Relaxed surfaces of Po3SeMn4 (I-42m)

Miller indices refer to the conventional cell with roughly a = 6.4 Å, c = 12.7 Å. A slab's termination, or an adsorbate's site, needn't be the most stable one. Unless it was free, the lattice is the bulk crystal's, which may come from another functional.

A (112) slab (12 Mn, 9 Po and 3 Se atoms, net moment 0.3 μB), relaxed in r2SCAN with the first 8 atoms held:
24
Lattice="7.7686 0 0 0.0319 8.9521 0 0 0 22.733" pbc="T T F"
Mn 5.243 8.914 10.808
Mn 1.403 2.376 11.072
Mn 5.031 4.45 11.087
Mn 1.425 6.511 11.062
Po 6.499 2.201 11.919
Se 2.626 4.439 11.922
Po 6.523 6.677 11.925
Po 2.642 8.915 11.922
Po 1.22 6.489 8.247
Po 1.186 2.094 8.271
Po 5.028 4.501 8.258
Se 5.231 8.915 8.35
Mn 3.873 2.059 9.133
Mn 3.808 6.993 9.269
Mn 7.662 8.704 9.411
Mn 7.526 4.249 9.538
Mn 2.626 4.408 14.556
Mn 6.524 2.087 14.968
Mn 6.528 6.814 14.953
Mn 2.489 8.876 14.963
Se 7.791 8.928 15.153
Po 0.053 4.448 15.612
Po 3.855 2.193 15.695
Po 3.873 6.609 15.703

A (102) slab (20 Mn, 15 Po and 5 Se atoms), relaxed in r2SCAN with the first 8 atoms held:
40
Lattice="6.3497 0 0 0 17.904 0 0 0 23.5743" pbc="T T F"
Mn 1.471 4.532 11.626
Po 3.175 2.279 11.787
Po 3.175 6.759 11.791
Mn 1.704 9.154 11.772
Se 3.175 11.231 11.787
Mn 1.704 13.308 11.802
Po 3.175 15.704 11.784
Mn 1.471 0.027 11.948
Po 3.357 2.238 7.067
Po 3.35 6.566 7.094
Po 3.444 11.222 7.072
Se 3.338 15.661 7.378
Mn 2.315 8.916 8.073
Mn 2.289 13.526 8.052
Mn 2.054 4.381 8.22
Mn 2.483 17.79 8.241
Mn 4.796 2.428 9.423
Mn 4.755 15.7 9.418
Po 0.013 0.08 9.549
Mn 4.832 6.543 9.465
Se 6.316 4.473 9.605
Po 6.318 8.948 9.568
Mn 4.559 11.169 9.613
Po 6.33 13.388 9.587
Se 6.316 0.086 13.97
Po 0.013 4.479 14.026
Po 6.33 9.074 13.987
Mn 4.559 11.294 13.961
Po 6.318 13.514 14.007
Mn 4.832 15.919 14.109
Mn 4.796 2.131 14.151
Mn 4.755 6.763 14.156
Mn 2.483 4.672 15.333
Mn 2.054 0.177 15.354
Mn 2.289 8.937 15.522
Mn 2.315 13.547 15.501
Se 3.338 6.802 16.196
Po 3.357 2.321 16.507
Po 3.444 11.24 16.502
Po 3.35 15.897 16.48

A (111) slab (20 Mn, 15 Po and 5 Se atoms), relaxed in r2SCAN with the first 15 atoms held:
40
Lattice="8.9522 0 0 4.4484 13.4646 0 0 0 24.2992" pbc="T T F"
Mn 8.916 6.877 10.414
Po 2.197 5.221 10.817
Po 6.673 5.231 10.814
Mn 6.829 10.366 11.383
Mn 10.965 10.362 11.371
Po 4.421 8.964 11.871
Se 8.897 8.964 11.871
Mn 8.905 0.776 12.203
Mn 4.44 0.889 12.525
Po 6.645 12.707 12.924
Po 11.121 12.698 12.928
Mn 2.353 4.377 13.494
Mn 6.489 4.373 13.482
Se 4.421 2.976 13.981
Po 8.897 2.976 13.981
Po 9.023 7.366 7.676
Se 4.53 7.55 7.771
Mn 6.688 8.598 8.474
Mn 11.394 8.615 8.523
Po 6.694 11.393 8.733
Po 11.05 11.39 8.734
Se 8.964 1.307 9.815
Po 4.561 1.623 9.794
Mn 4.429 6.723 10.092
Mn 4.358 12.147 10.218
Mn 8.814 12.347 10.335
Mn 2.084 2.464 10.834
Mn 7.058 2.51 11
Mn 8.873 8.039 14.348
Mn 4.396 8.196 14.747
Po 6.623 6.555 15.154
Po 11.11 6.556 15.163
Mn 8.903 0.653 15.672
Se 4.386 10.528 15.73
Mn 4.423 1.186 15.8
Mn 11.151 11.703 15.833
Mn 6.543 11.704 15.856
Po 8.86 10.222 16.108
Po 2.159 0.635 17.278
Po 6.659 0.633 17.275

A (110) slab (12 Mn, 9 Po and 3 Se atoms), relaxed in r2SCAN with the first 8 atoms held:
24
Lattice="7.7686 0 0 -2.6105 7.3168 0 0 0 25.6666" pbc="T T F"
Mn 0.143 2.778 11.639
Se 2.547 3.613 11.632
Mn 2.526 6.158 11.626
Po 5.126 7.272 11.632
Mn 3.749 2.743 13.7
Po 6.419 3.605 13.87
Po 1.238 7.257 13.87
Mn -1.435 6.41 14.041
Po 2.743 3.517 6.942
Se -2.519 7.224 7.136
Mn 0.447 2.258 7.825
Mn 3.17 6.119 7.828
Mn -1.421 6.395 9.211
Po 6.393 3.608 9.422
Po 1.225 7.305 9.411
Mn 3.673 2.81 9.479
Po 2.435 3.629 16.004
Se 5.093 7.25 16.07
Mn -0.165 2.488 16.225
Mn 2.658 6.442 16.222
Mn -0.895 6.029 17.372
Mn 4.357 2.332 17.517
Po -1.198 3.537 18.587
Po 1.337 7.129 18.576
